Relaxed crystal structures

Ag2WS4 (I-42m), relaxed in HSE06+D3:
{"group": "I-42m", "cell": {"a": 5.885, "c": 9.26}, "sites": [["Ag", "4c", 0, 0.5, 0], ["W", "2a", 0, 0, 0], ["S", "8i", 0.2109, 0.2109, 0.1471]]}

Tl2WOS3 (Pnma), relaxed in HSE06+D3:
{"group": "Pnma", "cell": {"a": 9.56, "b": 7.096, "c": 12.012}, "sites": [["Tl", "4c", 0.6631, 0.25, 0.3718], ["Tl", "4c", 0.9525, 0.25, 0.683], ["W", "4c", 0.2462, 0.25, 0.4531], ["S", "4c", 0.0235, 0.25, 0.4046], ["O", "4c", 0.26, 0.25, 0.5969], ["S", "8d", 0.3493, 0.9991, 0.3835]]}

(NH4)2W3(S2)6S (P31m), relaxed in HSE06+D3:
{"group": "P31m", "cell": {"a": 10.098, "c": 5.555}, "sites": [["W", "3c", 0.1545, 0, 0.5], ["S", "1a", 0, 0, 0.8178], ["S", "3c", 0.8098, 0, 0.206], ["S", "3c", 0.7172, 0, 0.5319], ["S", "3c", 0.3502, 0, 0.7512], ["S", "3c", 0.3886, 0, 0.384], ["N", "2b", "1/3", "2/3", 0.5059], ["H", "2b", "1/3", "2/3", 0.6885], ["H", "6d", 0.5769, 0.2298, 0.4452]]}

NH4Cu3W2S8 (R3m), relaxed in HSE06+D3:
{"group": "R3m", "cell": {"a": 7.402, "c": 24.711}, "sites": [["W", "3a", 0, 0, 0], ["W", "3a", 0, 0, 0.5294], ["Cu", "9b", 0.8381, 0.1619, 0.9257], ["S", "3a", 0, 0, 0.0859], ["S", "3a", 0, 0, 0.6211], ["S", "9b", 0.1623, 0.8377, 0.9657], ["S", "9b", 0.8281, 0.1719, 0.8332], ["N", "3a", 0, 0, 0.3932], ["H", "3a", 0, 0, 0.3519], ["H", "9b", 0.0746, 0.9254, 0.4079]]}

W3S7Br4 (P21/m), relaxed in HSE06+D3:
{"group": "P2_1/m", "cell": {"a": 9.525, "b": 12.225, "c": 7.019, "beta": 123.2}, "sites": [["W", "2e", 0.6159, 0.25, 0.9151], ["W", "4f", 0.872, 0.1408, 0.9419], ["S", "2e", 0.8957, 0.25, 0.2333], ["S", "2e", 0.8971, 0.25, 0.682], ["S", "4f", 0.5841, 0.1187, 0.6421], ["S", "2e", 0.1105, 0.25, 1.0002], ["S", "4f", 0.6385, 0.0471, 0.936], ["Br", "2e", 0.5513, 0.25, 0.2322], ["Br", "2e", 0.2919, 0.25, 0.6721], ["Br", "4f", 0.0842, 0.0177, 0.2805]]}

(NH4)2CdW6(S2)6S2Cl12 (R-3), relaxed in HSE06+D3:
{"group": "R-3", "cell": {"a": 9.027, "c": 36.96}, "sites": [["Cd", "3a", 0, 0, 0], ["W", "18f", 0.2972, 0.4785, 0.0786], ["Cl", "18f", 0.2466, 0.2191, 0.0427], ["Cl", "18f", 0.2809, 0.2919, 0.1282], ["S", "18f", 0.3768, 0.8922, 0.0343], ["S", "18f", 0.4023, 0.011, 0.0822], ["S", "6c", "1/3", "2/3", 0.1258], ["N", "6c", 0, 0, 0.1762], ["H", "6c", 0, 0, 0.2037], ["H", "18f", 0.0844, 0.1196, 0.1663]]}

(NH4)2ThW6(S2)6S2Cl14 (R-3), relaxed in HSE06+D3:
{"group": "R-3", "cell": {"a": 9.162, "c": 37.062}, "sites": [["Th", "3a", 0, 0, 0], ["W", "18f", 0.2975, 0.4824, 0.0804], ["Cl", "18f", 0.2443, 0.2195, 0.0432], ["Cl", "18f", 0.2745, 0.2905, 0.1285], ["Cl", "6c", "1/3", "2/3", 0.9807], ["S", "18f", 0.3773, 0.8873, 0.0358], ["S", "18f", 0.3991, 0.0039, 0.0846], ["S", "6c", "1/3", "2/3", 0.1273], ["N", "6c", 0, 0, 0.1783], ["H", "6c", 0, 0, 0.2058], ["H", "18f", 0.0812, 0.1184, 0.1685]]}

Pb2CdW6S14Cl14 (R-3), relaxed in HSE06+D3:
{"group": "R-3", "cell": {"a": 8.896, "c": 36.419}, "sites": [["Cd", "3a", 0, 0, 0], ["Pb", "6c", 0, 0, 0.1701], ["W", "18f", 0.2894, 0.4746, 0.08], ["Cl", "18f", 0.236, 0.2113, 0.0462], ["Cl", "18f", 0.2625, 0.2728, 0.1339], ["Cl", "6c", "1/3", "2/3", 0.9818], ["S", "18f", 0.385, 0.8957, 0.035], ["S", "18f", 0.4149, 0.0168, 0.0849], ["S", "6c", "1/3", "2/3", 0.1279]]}

(NH4)2ThW6(HS3)2(S2)4S2Cl12 (P-1), relaxed in HSE06+D3:
{"group": "P-1", "cell": {"a": 9.109, "b": 9.214, "c": 13.419, "alpha": 73.12, "beta": 110.66, "gamma": 119.58}, "sites": [["Th", "1a", 0, 0, 0], ["W", "2i", 0.395, 0.4211, 0.2467], ["W", "2i", 0.61, 0.7521, 0.2386], ["W", "2i", 0.2813, 0.6446, 0.2411], ["Cl", "2i", 0.2928, 0.1804, 0.1359], ["Cl", "2i", 0.8234, 0.9878, 0.1257], ["Cl", "2i", 0.0206, 0.7221, 0.1233], ["Cl", "2i", 0.4297, 0.2001, 0.3906], ["Cl", "2i", 0.8703, 0.8863, 0.3787], ["Cl", "2i", 0.1676, 0.6442, 0.3789], ["S", "2i", 0.402, 0.8279, 0.0904], ["S", "2i", 0.1425, 0.4422, 0.1196], ["S", "2i", 0.5534, 0.5824, 0.112], ["S", "2i", 0.4998, 0.9332, 0.2556], ["S", "2i", 0.1, 0.3309, 0.2668], ["S", "2i", 0.7069, 0.5317, 0.2589], ["S", "2i", 0.4902, 0.5824, 0.3829], ["S", "2i", 0.3089, 0.6837, 0.952], ["H", "2i", 0.4255, 0.8158, 0.9018], ["N", "2i", 0.2156, 0.8718, 0.5356], ["H", "2i", 0.1974, 0.9302, 0.5819], ["H", "2i", 0.2553, 0.9592, 0.4711], ["H", "2i", 0.1014, 0.7741, 0.5066], ["H", "2i", 0.3108, 0.8321, 0.5772]]}

(NH4)2ThW6(S2)6(S6)S2Br14 (R-3), relaxed in HSE06+D3:
{"group": "R-3", "cell": {"a": 9.514, "c": 44.911}, "sites": [["Th", "3a", 0, 0, 0], ["W", "18f", 0.7061, 0.5125, 0.0683], ["Br", "18f", 0.7482, 0.776, 0.0367], ["Br", "18f", 0.7453, 0.712, 0.1104], ["Br", "6c", "2/3", "1/3", 0.983], ["S", "18f", 0.6199, 0.1187, 0.0315], ["S", "18f", 0.5937, 0.005, 0.072], ["S", "6c", "2/3", "1/3", 0.1073], ["S", "18f", 0.555, 0.7571, 0.1771], ["N", "6c", 0, 0, 0.1536], ["H", "6c", 0, 0, 0.1764], ["H", "18f", 0.9279, 0.885, 0.1453]]}

(NH4)2ThW6(S2)6(S6)S2Br14 (P-1), relaxed in HSE06+D3:
{"group": "P-1", "cell": {"a": 9.615, "b": 9.596, "c": 15.381, "alpha": 103.68, "beta": 89.42, "gamma": 122.07}, "sites": [["Th", "1a", 0, 0, 0], ["W", "2i", 0.7702, 0.6183, 0.2108], ["W", "2i", 0.5381, 0.2927, 0.2047], ["W", "2i", 0.8597, 0.3967, 0.2088], ["Br", "2i", 0.7905, 0.8421, 0.1229], ["Br", "2i", 0.2528, 0.0196, 0.1005], ["Br", "2i", 0.0588, 0.3074, 0.1148], ["Br", "2i", 0.8686, 0.887, 0.3459], ["Br", "2i", 0.3484, 0.184, 0.3237], ["Br", "2i", 0.0444, 0.4235, 0.3393], ["Br", "2i", 0.6533, 0.3099, 0.9495], ["S", "2i", 0.6435, 0.1648, 0.0945], ["S", "2i", 0.9154, 0.5531, 0.0985], ["S", "2i", 0.5335, 0.4323, 0.0964], ["S", "2i", 0.6382, 0.1072, 0.2161], ["S", "2i", 0.0622, 0.7015, 0.2213], ["S", "2i", 0.4768, 0.5168, 0.2203], ["S", "2i", 0.7458, 0.488, 0.3263], ["S", "2i", 0.7333, 0.1037, 0.522], ["S", "2i", 0.4312, 0.1523, 0.5412], ["S", "2i", 0.3725, 0.7907, 0.5308], ["N", "2i", 0.1446, 0.2754, 0.4732], ["H", "2i", 0.147, 0.2205, 0.5227], ["H", "2i", 0.0254, 0.2185, 0.444], ["H", "2i", 0.2131, 0.2618, 0.4236], ["H", "2i", 0.1917, 0.4018, 0.5022]]}

(NH4)2ThW6(S2)6(S6)S2Br14 (P-1), relaxed in HSE06+D3:
{"group": "P-1", "cell": {"a": 9.419, "b": 9.63, "c": 15.093, "alpha": 100.39, "beta": 98.88, "gamma": 119.23}, "sites": [["Th", "1a", 0, 0, 0], ["W", "2i", 0.8218, 0.6301, 0.2143], ["W", "2i", 0.603, 0.3244, 0.2197], ["W", "2i", 0.9163, 0.4071, 0.2106], ["Br", "2i", 0.8106, 0.8416, 0.1171], ["Br", "2i", 0.2848, 0.0526, 0.1301], ["Br", "2i", 0.0781, 0.3126, 0.1012], ["Br", "2i", 0.9428, 0.9025, 0.3484], ["Br", "2i", 0.4824, 0.2766, 0.3616], ["Br", "2i", 0.1472, 0.4139, 0.3308], ["Br", "2i", 0.6311, 0.2967, 0.9452], ["S", "2i", 0.6623, 0.1745, 0.1011], ["S", "2i", 0.9246, 0.5465, 0.0936], ["S", "2i", 0.5511, 0.4406, 0.1006], ["S", "2i", 0.7098, 0.1378, 0.2305], ["S", "2i", 0.1113, 0.6993, 0.2186], ["S", "2i", 0.5338, 0.5427, 0.2276], ["S", "2i", 0.8561, 0.5221, 0.3385], ["S", "2i", 0.5274, 0.1104, 0.6279], ["S", "2i", 0.6968, 0.0071, 0.4768], ["S", "2i", 0.2957, 0.7919, 0.4437], ["N", "2i", 0.2515, 0.3061, 0.5089], ["H", "2i", 0.3072, 0.2493, 0.4789], ["H", "2i", 0.1723, 0.3107, 0.4559], ["H", "2i", 0.1839, 0.2387, 0.5499], ["H", "2i", 0.3414, 0.4267, 0.5493]]}

N2H8ThW6S20Br8Cl6 (P-1), relaxed in HSE06+D3:
{"group": "P-1", "cell": {"a": 9.558, "b": 9.69, "c": 14.421, "alpha": 101.13, "beta": 98.01, "gamma": 119.61}, "sites": [["Th", "1a", 0, 0, 0], ["W", "2i", 0.8189, 0.6308, 0.2222], ["W", "2i", 0.6002, 0.3267, 0.2286], ["W", "2i", 0.9085, 0.4069, 0.2167], ["Br", "2i", 0.8112, 0.8434, 0.1229], ["Br", "2i", 0.2818, 0.0572, 0.136], ["Br", "2i", 0.072, 0.3117, 0.1046], ["Cl", "2i", 0.9379, 0.8887, 0.3552], ["Cl", "2i", 0.4903, 0.2864, 0.3695], ["Cl", "2i", 0.1218, 0.4187, 0.3359], ["Br", "2i", 0.6252, 0.2933, 0.9395], ["S", "2i", 0.6564, 0.1741, 0.103], ["S", "2i", 0.9159, 0.5422, 0.0935], ["S", "2i", 0.5506, 0.4415, 0.1045], ["S", "2i", 0.7024, 0.1388, 0.238], ["S", "2i", 0.1023, 0.6974, 0.2229], ["S", "2i", 0.5348, 0.5458, 0.2382], ["S", "2i", 0.8513, 0.5243, 0.3517], ["S", "2i", 0.5432, 0.1214, 0.6342], ["S", "2i", 0.6858, -0.0026, 0.4671], ["S", "2i", 0.2937, 0.7937, 0.45], ["N", "2i", 0.2347, 0.286, 0.4884], ["H", "2i", 0.2868, 0.2304, 0.4517], ["H", "2i", 0.1538, 0.2933, 0.4374], ["H", "2i", 0.1727, 0.2195, 0.5329], ["H", "2i", 0.326, 0.4054, 0.5302]]}

N2H8ThW6S20Br8Cl6 (P-1), relaxed in HSE06+D3:
{"group": "P-1", "cell": {"a": 9.237, "b": 9.389, "c": 15.059, "alpha": 99.56, "beta": 98.69, "gamma": 119.85}, "sites": [["Th", "1a", 0, 0, 0], ["W", "2i", 0.821, 0.629, 0.2099], ["W", "2i", 0.5922, 0.3124, 0.213], ["W", "2i", 0.9142, 0.3985, 0.2062], ["Cl", "2i", 0.8244, 0.8396, 0.1147], ["Cl", "2i", 0.28, 0.0573, 0.1214], ["Cl", "2i", 0.0621, 0.2946, 0.1003], ["Br", "2i", 0.9371, 0.9034, 0.3431], ["Br", "2i", 0.4566, 0.249, 0.3501], ["Br", "2i", 0.145, 0.3987, 0.3252], ["Br", "2i", 0.6309, 0.2985, 0.942], ["S", "2i", 0.6558, 0.1639, 0.0955], ["S", "2i", 0.9316, 0.5493, 0.0911], ["S", "2i", 0.5471, 0.4389, 0.0953], ["S", "2i", 0.6983, 0.119, 0.2237], ["S", "2i", 0.1182, 0.7016, 0.2167], ["S", "2i", 0.525, 0.5374, 0.2216], ["S", "2i", 0.8485, 0.5109, 0.333], ["S", "2i", 0.5199, 0.1174, 0.6248], ["S", "2i", 0.7063, 0.0151, 0.4818], ["S", "2i", 0.2946, 0.7808, 0.4456], ["N", "2i", 0.2676, 0.3241, 0.5174], ["H", "2i", 0.3271, 0.2698, 0.4872], ["H", "2i", 0.1862, 0.3279, 0.4643], ["H", "2i", 0.1979, 0.251, 0.5577], ["H", "2i", 0.3574, 0.4476, 0.5584]]}
